Relaxed structures from a DFT study of gaseous Ir(MeCp)(C4H6); name: (butadiene)(methylcyclopentadienyl)iridium

They can include metastable forms and fragments. An ion may have rearranged or come apart. Learned potentials proposed many of the starting structures.

The neutral form of Ir(MeCp)(C4H6) (10 C, 13 H and 1 Ir atoms, singlet), relaxed in ωB97X-D3(BJ):
24
pbc="F F F"
Ir 0.411 0.27 0.002
C -0.021 -1.389 1.355
C -1.261 -0.904 0.807
C -2.233 -1.702 -0.013
C -1.446 0.443 1.261
C -0.322 0.808 2.065
C 0.565 -0.313 2.108
H 0.375 -2.398 1.25
H -2.951 -2.226 0.639
H -2.803 -1.05 -0.692
H -1.708 -2.452 -0.62
H -2.303 1.075 1.028
H -0.164 1.769 2.554
H 1.512 -0.355 2.645
C 2.406 0.628 -0.621
C 1.557 1.734 -1.005
C 0.415 1.38 -1.794
C 0.284 -0.03 -2.089
H 2.763 -0.071 -1.386
H 3.155 0.84 0.151
H 1.672 2.75 -0.617
H -0.357 2.121 -2.019
H 1.135 -0.576 -2.514
H -0.681 -0.352 -2.497

The cation of Ir(MeCp)(C4H6) (10 C, 13 H and 1 Ir atoms, charge +1, doublet), relaxed in ωB97X-D3(BJ):
24
pbc="F F F"
Ir 0.501 0.123 -0.024
C -0.089 -1.477 1.391
C -1.274 -0.93 0.794
C -2.306 -1.683 0.011
C -1.327 0.46 1.163
C -0.183 0.766 1.969
C 0.6 -0.43 2.089
H 0.246 -2.511 1.295
H -3.067 -2.084 0.698
H -2.813 -1.027 -0.71
H -1.857 -2.527 -0.53
H -2.118 1.157 0.884
H 0.054 1.735 2.408
H 1.53 -0.537 2.646
C 2.464 0.839 -0.547
C 1.499 1.776 -1.001
C 0.394 1.34 -1.808
C 0.262 -0.032 -2.154
H 2.834 0.042 -1.204
H 3.175 1.163 0.217
H 1.458 2.783 -0.576
H -0.436 2.036 -1.96
H 1.134 -0.626 -2.452
H -0.681 -0.358 -2.6

The anion of Ir(MeCp)(C4H6) (10 C, 13 H and 1 Ir atoms, charge -1, doublet), relaxed in ωB97X-D3(BJ):
24
pbc="F F F"
Ir -0.547 0.366 0.56
C 0.298 2.002 -0.732
C 1.38 1.328 -0.079
C 2.513 0.611 -0.757
C 1.231 1.529 1.336
C 0.036 2.297 1.558
C -0.538 2.591 0.282
H 0.149 2.067 -1.811
H 3.356 1.291 -0.978
H 2.174 0.164 -1.704
H 2.89 -0.206 -0.122
H 1.913 1.159 2.103
H -0.345 2.63 2.524
H -1.438 3.181 0.105
C -1.107 -2.911 -1.889
C -1.524 -2.078 -0.912
C -0.798 -1.696 0.305
C -1.54 -1.19 1.484
H -0.129 -3.406 -1.834
H -1.713 -3.098 -2.783
H -2.511 -1.606 -1.03
H 0.101 -2.307 0.482
H -1.211 -1.523 2.48
H -2.641 -1.195 1.41
